Relaxed structures: R3m MoS2(0001) on Fdd2 PdF4(110)

4 cells of MoS2(0001) on 1 of PdF4(110), with [10-10] along [001]; the film is strained by +3.1% and +1.5% in the plane and −0.9% along its normal. The learned potential PET-MAD placed the film on the substrate, for up to three pairs of terminations. DFT then relaxed up to 6 Å on each side of the interface, with the rest of the substrate held and the rest of the film rigid, and the same atoms of each slab alone.

The interface (56 F, 16 Mo, 14 Pd and 32 S atoms), relaxed in r2SCAN+rVV10:
118
Lattice="5.5862 0 0 0 6.555 0 0 0 60.48" pbc="T T F"
F 5.558 5.592 6.801
F 0.202 2.624 7.228
F 4.187 0.557 8.448
F 1.391 0.596 8.496
Pd 5.474 5.806 8.63
Pd 1.308 2.524 8.687
F 1.379 4.456 8.832
F 4.205 4.477 8.784
F 0.026 2.358 10.007
F 2.751 2.415 10.069
F 5.54 6.055 10.617
F 2.829 6.071 10.662
F 1.425 3.988 11.8
F 4.183 4.016 11.8
Pd 2.697 2.67 11.995
Pd 4.101 5.946 11.988
F 1.429 1.347 12.183
F 4.187 1.323 12.156
F 0.002 5.831 13.344
F 2.838 5.821 13.336
F 0.045 2.937 13.926
F 2.795 2.927 13.917
F 1.398 0.868 15.092
F 4.235 0.86 15.082
Pd 1.314 2.8 15.268
Pd 5.503 6.078 15.268
F 1.398 4.732 15.444
F 4.235 4.741 15.454
F 0.045 2.663 16.611
F 2.795 2.673 16.619
F 0.002 6.324 17.193
F 2.838 6.334 17.201
F 1.442 4.256 18.358
F 4.191 4.265 18.368
Pd 2.71 2.919 18.544
Pd 4.107 6.197 18.544
F 1.442 1.583 18.729
F 4.191 1.574 18.72
F 0.002 6.07 19.894
F 2.838 6.06 19.886
F 0.045 3.176 20.476
F 2.795 3.166 20.468
F 1.398 1.107 21.643
F 4.235 1.098 21.633
Pd 1.314 3.039 21.819
Pd 5.503 6.316 21.819
F 1.398 4.971 21.995
F 4.235 4.979 22.005
F 0.045 2.902 23.162
F 2.795 2.912 23.17
F 0.002 0.008 23.743
F 2.838 0.018 23.751
F 1.447 4.498 24.898
F 4.193 4.512 24.907
Pd 2.713 3.168 25.08
Pd 4.106 6.441 25.098
F 4.183 1.815 25.294
F 1.438 1.851 25.3
F 2.857 6.303 26.453
F 5.541 6.32 26.485
F 2.788 3.436 26.996
F 0.004 3.49 27.083
F 1.456 1.363 28.202
Pd 5.575 0.02 28.447
F 4.284 1.354 28.41
Pd 1.369 3.302 28.373
F 1.48 5.237 28.582
F 4.292 5.272 28.777
F 0.351 3.198 29.936
F 0.206 0.244 30.293
S 3.957 0.085 32.324
S 1.196 1.727 32.339
S 3.976 3.361 32.309
S 1.192 5 32.326
Mo 4.904 1.722 33.846
Mo 4.903 5.003 33.843
Mo 2.107 0.084 33.867
Mo 2.112 3.364 33.861
S 3.982 0.084 35.372
S 1.179 1.727 35.381
S 3.984 3.363 35.366
S 1.177 4.999 35.378
S 0.284 0.083 38.369
S 3.077 1.722 38.369
S 0.284 3.361 38.369
S 3.077 4.999 38.369
Mo 4.002 0.082 39.905
Mo 1.209 1.721 39.905
Mo 4.002 3.36 39.905
Mo 1.209 4.998 39.905
S 0.282 0.082 41.44
S 3.076 1.72 41.44
S 0.282 3.359 41.44
S 3.076 4.998 41.44
S 2.146 0.083 44.514
S 4.939 1.722 44.514
S 2.146 3.361 44.514
S 4.939 4.999 44.514
Mo 0.278 0.082 46.05
Mo 3.071 1.721 46.05
Mo 0.278 3.36 46.05
Mo 3.071 4.998 46.05
S 2.145 0.082 47.585
S 4.938 1.72 47.585
S 2.145 3.359 47.585
S 4.938 4.998 47.585
S 4.019 0.087 50.611
S 1.226 1.726 50.611
S 4.019 3.364 50.611
S 1.226 5.003 50.611
Mo 2.151 0.084 52.145
Mo 4.945 1.723 52.145
Mo 2.151 3.362 52.145
Mo 4.945 5 52.145
S 4.018 0.084 53.681
S 1.225 1.723 53.681
S 4.018 3.362 53.681
S 1.225 5 53.681

The strained slab of R3m MoS2(0001) alone (16 Mo and 32 S atoms), relaxed in r2SCAN+rVV10:
48
Lattice="5.5862 0 0 0 6.555 0 0 0 34.56" pbc="T T F"
S 4.018 0.073 6.571
S 1.225 1.711 6.571
S 4.018 3.35 6.571
S 1.225 4.989 6.571
Mo 2.152 0.073 8.102
Mo 4.945 1.711 8.102
Mo 2.152 3.35 8.102
Mo 4.945 4.989 8.102
S 4.018 0.072 9.632
S 1.225 1.711 9.632
S 4.018 3.35 9.632
S 1.225 4.989 9.632
S 0.303 0.073 12.675
S 3.096 1.712 12.675
S 0.303 3.351 12.675
S 3.096 4.989 12.675
Mo 4.021 0.072 14.211
Mo 1.228 1.711 14.211
Mo 4.021 3.35 14.211
Mo 1.228 4.989 14.211
S 0.301 0.072 15.746
S 3.094 1.711 15.746
S 0.301 3.349 15.746
S 3.094 4.988 15.746
S 2.165 0.073 18.82
S 4.958 1.712 18.82
S 2.165 3.351 18.82
S 4.958 4.989 18.82
Mo 0.297 0.072 20.356
Mo 3.09 1.711 20.356
Mo 0.297 3.35 20.356
Mo 3.09 4.989 20.356
S 2.163 0.072 21.892
S 4.956 1.711 21.892
S 2.163 3.349 21.892
S 4.956 4.988 21.892
S 4.038 0.077 24.917
S 1.245 1.716 24.917
S 4.038 3.354 24.917
S 1.245 4.993 24.917
Mo 2.17 0.074 26.451
Mo 4.963 1.713 26.451
Mo 2.17 3.352 26.451
Mo 4.963 4.99 26.451
S 4.037 0.074 27.987
S 1.244 1.713 27.987
S 4.037 3.352 27.987
S 1.244 4.991 27.987
